Relaxed point defects in La3Al2Se7 (P3)

Each is one defect in a periodic cell, named by the atoms that it adds and removes. Nearby atoms may have rearranged, and its site needn't be the most stable one. Unless it was free, the lattice is the bulk crystal's, which may come from another functional.

One Se vacancy (Al8La12Se27), loosely relaxed in r2SCAN+rVV10:
47
Lattice="10.5313 0 0 5.2657 9.1204 0 0 0 13.2036" pbc="T T T"
Se 4.941 0.869 0.019
Se 3.45 4.287 0.001
Se 7.27 3.895 0.112
Se 10.499 6.069 0.085
Al 5.22 3.024 1.003
La 13.001 7.019 1.439
La 10.171 3.382 1.625
La 8.445 7.761 1.645
Se 8.416 0.902 1.846
Se 5.482 6.781 1.845
Se 1.717 1.206 2.192
Al 15.618 8.955 2.935
Se 5.207 2.981 3.384
Se 12.375 4.779 3.375
Se 8.56 5.218 3.4
Se 10.929 8.232 3.364
Al 10.604 6.073 4.306
La 5.658 5.694 4.739
La 7.381 1.394 4.769
La 2.713 2.034 4.968
Se 10.234 2.189 5.281
Se 7.282 8.153 5.297
Al 15.358 8.79 5.558
Se 5.061 0.906 6.618
Se 7.314 3.965 6.581
Se 3.553 4.463 6.613
Se 10.66 6.159 6.674
Al 5.309 3.111 7.552
La 10.119 3.513 8.087
La 8.503 7.733 8.089
La 13.136 7.151 8.16
Se 1.934 1.424 8.324
Se 8.454 1.026 8.579
Se 5.581 6.863 8.577
Al 0.093 0.093 9.147
Se 5.29 3.068 9.943
Se 12.297 4.814 9.901
Se 10.817 8.296 9.927
Se 8.531 5.24 9.959
Al 10.546 6.115 10.901
La 2.783 2.055 11.293
La 7.342 1.418 11.495
La 5.697 5.669 11.509
Al 0.068 0.06 11.603
Se 13.933 7.769 11.845
Se 10.316 2.394 11.998
Se 7.435 8.144 12.02

One Se vacancy (Al8La12Se27, charge +2), relaxed in r2SCAN+rVV10:
47
Lattice="10.5313 0 0 5.2657 9.1204 0 0 0 13.2036" pbc="T T T"
Se 4.957 0.78 0.093
Se 3.452 4.214 0.084
Se 10.391 6.057 0.12
Se 7.298 3.758 0.184
Al 5.222 2.927 1.061
La 12.955 6.954 1.403
La 10.179 3.343 1.521
La 8.5 7.803 1.809
Se 8.439 0.839 1.921
Se 5.482 6.714 1.855
Se 1.676 1.223 2.229
Al 15.63 8.882 2.831
Se 12.377 4.724 3.341
Se 5.269 2.972 3.43
Se 8.633 5.117 3.427
Se 11.075 8.165 3.454
Al 10.662 6.003 4.364
La 5.814 5.667 4.713
La 7.4 1.44 4.846
La 2.784 2.199 4.997
Se 7.725 8.209 5.004
Al 5.427 8.908 5.428
Se 10.309 2.159 5.46
Se 7.344 3.991 6.645
Se 5.076 0.995 6.674
Se 3.593 4.56 6.658
Se 10.676 6.119 6.749
Se 5.368 7.4 7.419
Al 5.312 3.192 7.629
La 8.508 7.851 7.942
La 9.999 3.518 8.255
Se 1.945 1.533 8.395
Se 8.366 0.964 8.495
La 12.965 7.021 8.463
Al 10.6 0.136 8.976
Se 8.298 5.399 9.918
Se 5.241 3.187 10.022
Se 10.658 8.355 9.971
Se 12.078 4.787 10.073
Al 10.308 6.183 10.952
La 2.802 2.006 11.377
Al 5.275 8.993 11.441
La 7.265 1.355 11.453
Se 13.855 7.627 11.735
Se 10.234 2.224 11.808
La 5.78 5.63 11.79
Se 7.366 8.18 12.169

One Se vacancy (Al8La12Se27, charge -2), loosely relaxed in r2SCAN+rVV10:
47
Lattice="10.5313 0 0 5.2657 9.1204 0 0 0 13.2036" pbc="T T T"
Se 4.919 0.9 0.025
Se 7.253 3.923 0.084
Se 10.504 6.118 0.099
Al 5.188 3.07 0.983
La 13.037 7.053 1.484
La 10.186 3.394 1.576
Se 8.442 0.935 1.774
La 8.413 7.766 1.819
Se 5.471 6.791 1.901
Se 1.63 1.194 2.254
Al 15.551 8.941 3.093
Se 5.061 3.074 3.339
Se 12.353 4.767 3.347
Se 10.96 8.242 3.328
Se 8.578 5.119 3.405
Al 10.602 6.082 4.28
La 7.348 1.604 4.699
La 5.721 5.829 4.851
La 2.677 2.009 5.008
Se 7.632 8.102 5.127
Se 10.23 1.985 5.37
Al 14.577 8.487 5.436
Se 5.109 0.943 6.608
Se 3.566 4.444 6.648
Se 10.718 6.079 6.639
Se 7.362 4.016 6.696
Al 5.331 3.121 7.561
La 8.554 7.721 7.91
La 13.168 7.18 8.039
La 10.135 3.466 8.074
Se 1.983 1.403 8.333
Se 5.648 6.892 8.511
Se 8.53 1.002 8.675
Al 0.177 0.063 9.199
Se 12.292 4.826 9.884
Se 8.554 5.273 9.944
Se 10.807 8.309 9.899
Se 5.321 3.063 9.952
Al 10.557 6.142 10.903
La 2.794 2.034 11.264
La 5.732 5.701 11.439
La 7.348 1.402 11.54
Al 0.106 0.039 11.659
Se 13.952 7.773 11.862
Se 10.331 2.39 11.96
Se 7.443 8.147 12.175
Se 3.449 4.327 13.132

One Se vacancy (Al8La12Se27, charge -4), relaxed in r2SCAN+rVV10:
47
Lattice="10.5313 0 0 5.2657 9.1204 0 0 0 13.2036" pbc="T T T"
Se 4.945 0.926 0.021
Se 7.273 3.94 0.052
Se 10.54 6.119 0.115
Al 5.238 3.083 1.006
La 10.182 3.389 1.652
La 13.127 7.07 1.701
La 8.417 7.756 1.782
Se 8.486 0.968 1.857
Se 5.555 6.847 1.917
Se 1.632 1.169 2.258
Se 12.32 4.705 3.332
Se 10.864 8.292 3.349
Se 5.178 3.042 3.364
Se 8.577 5.187 3.38
Al 15.556 8.943 3.395
Al 10.621 6.095 4.252
La 7.493 1.493 4.77
La 5.702 5.824 4.806
La 2.736 2.039 4.959
Al 13.927 7.781 5.021
Se 7.552 8.177 5.158
Se 10.342 2.327 5.262
Se 5.137 0.909 6.637
Se 10.657 6.111 6.621
Se 7.341 3.988 6.713
Se 3.592 4.402 6.656
Al 5.331 3.082 7.574
La 13.136 7.17 7.928
La 8.536 7.766 7.896
La 10.16 3.485 7.987
Se 1.959 1.409 8.385
Se 5.61 6.911 8.411
Se 8.53 1.005 8.592
Al 0.138 0.049 9.192
Se 12.304 4.834 9.893
Se 8.569 5.295 9.932
Se 10.812 8.311 9.907
Se 5.335 3.079 9.978
Al 10.576 6.147 10.929
La 2.815 2.089 11.307
La 5.742 5.746 11.41
La 7.367 1.4 11.528
Al 0.097 0.041 11.652
Se 10.353 2.391 11.995
Se 13.962 7.799 11.99
Se 7.473 8.189 12.111
Se 3.509 4.355 13.158

One Se vacancy (Al8La12Se27, charge -3, atomic moments summing to 0.4 μB), relaxed in r2SCAN+rVV10:
47
Lattice="10.5313 0 0 5.2657 9.1204 0 0 0 13.2036" pbc="T T T"
Se 4.95 0.914 0.028
Se 7.279 3.915 0.054
Se 10.559 6.123 0.113
Al 5.244 3.069 1.009
La 10.195 3.388 1.642
La 13.153 7.043 1.655
La 8.46 7.774 1.788
Se 8.498 0.958 1.886
Se 5.581 6.85 1.893
Se 1.655 1.176 2.253
Se 12.351 4.701 3.328
Se 5.184 3.021 3.369
Se 8.581 5.182 3.373
Se 10.962 8.243 3.382
Al 15.596 8.974 3.373
Al 10.631 6.05 4.258
La 7.503 1.561 4.804
La 5.689 5.787 4.763
La 2.73 2.044 4.97
Al 13.918 7.821 5.032
Se 7.499 8.175 5.118
Se 10.341 2.33 5.262
Se 5.13 0.914 6.634
Se 10.644 6.116 6.625
Se 7.331 4.025 6.72
Se 3.586 4.413 6.652
Al 5.321 3.091 7.579
La 8.516 7.762 7.9
La 10.149 3.488 8.005
La 13.096 7.168 7.99
Se 1.954 1.409 8.371
Se 5.576 6.919 8.419
Se 8.513 1.01 8.569
Al 0.122 0.065 9.191
Se 12.291 4.831 9.898
Se 8.551 5.301 9.936
Se 10.795 8.316 9.905
Se 5.324 3.086 9.98
Al 10.562 6.15 10.927
La 2.811 2.08 11.304
La 5.75 5.734 11.446
La 7.358 1.395 11.505
Al 0.09 0.048 11.652
Se 10.341 2.394 11.993
Se 13.956 7.791 11.96
Se 7.466 8.191 12.113
Se 3.51 4.341 13.165

One Se vacancy (Al8La12Se27, charge -1, atomic moments summing to 0.4 μB), relaxed in r2SCAN+rVV10:
47
Lattice="10.5313 0 0 5.2657 9.1204 0 0 0 13.2036" pbc="T T T"
Se 4.931 0.875 0.005
Se 7.254 3.89 0.108
Se 10.513 6.08 0.072
Al 5.199 3.024 1.007
La 13.005 7.029 1.463
La 10.181 3.401 1.639
La 8.458 7.755 1.676
Se 8.431 0.923 1.82
Se 5.492 6.783 1.818
Se 1.682 1.184 2.208
Al 15.584 8.931 2.957
Se 5.146 2.975 3.372
Se 12.385 4.779 3.381
Se 8.557 5.203 3.381
Se 10.933 8.242 3.367
Al 10.598 6.073 4.276
La 5.673 5.716 4.747
La 7.404 1.47 4.778
La 2.708 2.005 4.988
Se 10.257 2.143 5.314
Se 7.289 8.165 5.301
Al 15.09 8.599 5.495
Se 5.083 0.913 6.629
Se 7.322 3.993 6.641
Se 3.559 4.442 6.622
Se 10.66 6.153 6.635
Al 5.314 3.112 7.568
La 13.157 7.18 8.028
La 8.505 7.729 8.038
La 10.146 3.515 8.058
Se 1.945 1.416 8.34
Se 8.494 1.033 8.599
Se 5.583 6.886 8.588
Al 0.118 0.098 9.203
Se 12.324 4.829 9.88
Se 10.826 8.302 9.902
Se 5.305 3.074 9.96
Se 8.548 5.247 9.959
Al 10.574 6.123 10.878
La 2.781 2.059 11.272
La 7.349 1.411 11.498
La 5.7 5.685 11.498
Al 0.08 0.066 11.657
Se 13.943 7.784 11.886
Se 10.328 2.404 12.034
Se 7.444 8.146 12.061
Se 3.446 4.292 13.185

One Se vacancy (Al8La12Se27, charge +1, atomic moments summing to 0.4 μB), loosely relaxed in r2SCAN+rVV10:
47
Lattice="10.5313 0 0 5.2657 9.1204 0 0 0 13.2036" pbc="T T T"
Se 4.987 0.855 0.039
Se 3.492 4.309 0.013
Se 7.282 3.895 0.076
Se 10.48 6.077 0.1
Al 5.253 3.027 1
La 12.98 7.025 1.455
La 10.15 3.411 1.591
La 8.456 7.757 1.671
Se 8.426 0.909 1.936
Se 5.461 6.81 1.953
Se 1.758 1.263 2.116
Al 15.686 9.025 2.831
Se 5.245 3.021 3.389
Se 12.355 4.78 3.359
Se 8.557 5.207 3.424
Se 10.927 8.242 3.397
Al 10.602 6.073 4.321
La 7.363 1.438 4.833
La 5.711 5.685 4.828
La 2.75 2.083 4.92
Se 7.359 8.2 5.232
Se 10.275 2.249 5.265
Al 15.526 8.913 5.517
Se 5.032 0.916 6.618
Se 7.317 3.945 6.639
Se 3.525 4.463 6.626
Se 10.643 6.13 6.694
Al 5.276 3.103 7.569
La 10.123 3.472 8.12
La 8.505 7.756 8.076
La 13.063 7.051 8.238
Se 8.447 0.935 8.419
Se 1.922 1.407 8.388
Se 5.553 6.869 8.393
Al 0.062 0.047 9.135
Se 5.258 3.052 9.948
Se 8.504 5.246 9.941
Se 10.793 8.287 9.938
Se 12.26 4.783 9.956
Al 10.504 6.111 10.922
La 7.326 1.396 11.434
La 2.786 2.045 11.376
La 5.713 5.656 11.448
Al 0.025 0.004 11.589
Se 13.89 7.724 11.854
Se 10.285 2.345 11.96
Se 7.41 8.139 12.039
